Relaxed surfaces of YSi (Cmcm)

Miller indices refer to the conventional cell with roughly a = 4.2 Å, b = 10.5 Å, c = 3.8 Å. A slab's termination, or an adsorbate's site, needn't be the most stable one. Unless it was free, the lattice is the bulk crystal's, which may come from another functional.

A (010) slab (4 Si and 4 Y atoms), relaxed in r2SCAN+rVV10:
8
Lattice="3.8317 0 0 0 4.2757 0 0 0 23.5276" pbc="T T F"
Y 0.958 0 7.725
Si 2.874 2.138 8.315
Si 0.958 2.138 9.924
Y 2.874 0 10.602
Y 0.958 2.138 12.925
Si 2.874 0 13.603
Si 0.958 0 15.213
Y 2.874 2.138 15.802

A (010) slab with Si2 beyond the crystal's formula (6 Si and 4 Y atoms), relaxed in r2SCAN+rVV10:
10
Lattice="3.8317 0 0 0 4.2757 0 0 0 28.1434" pbc="T T F"
Si 2.874 0 8.472
Y 0.958 2.138 9.57
Si 2.874 0 10.767
Si 0.958 0 12.266
Y 2.874 2.138 12.923
Y 0.958 0 15.22
Si 2.874 2.138 15.878
Si 0.958 2.138 17.377
Y 2.874 0 18.574
Si 0.958 2.138 19.672

A (010) slab with Si2 beyond the crystal's formula (12 Si and 10 Y atoms), relaxed in r2SCAN+rVV10:
22
Lattice="4.2757 0 0 0 7.6635 0 0 0 28.7954" pbc="T T F"
Y 0 2.87 7.729
Si 2.138 1.014 8.425
Si 2.138 4.727 8.426
Si 2.138 6.702 9.876
Si 2.138 2.87 9.972
Y 0 0.889 10.578
Y 0 4.851 10.579
Y 2.138 2.879 12.941
Y 2.138 6.7 12.907
Si 0 0.954 13.598
Si 0 4.793 13.596
Si 0 2.878 15.198
Si 0 6.702 15.2
Y 2.138 0.952 15.855
Y 2.138 4.796 15.889
Y 0 2.942 18.218
Y 0 6.644 18.217
Si 2.138 0.962 18.823
Si 2.138 4.793 18.919
Si 2.138 2.818 20.37
Si 2.138 6.768 20.369
Y 0 0.962 21.067
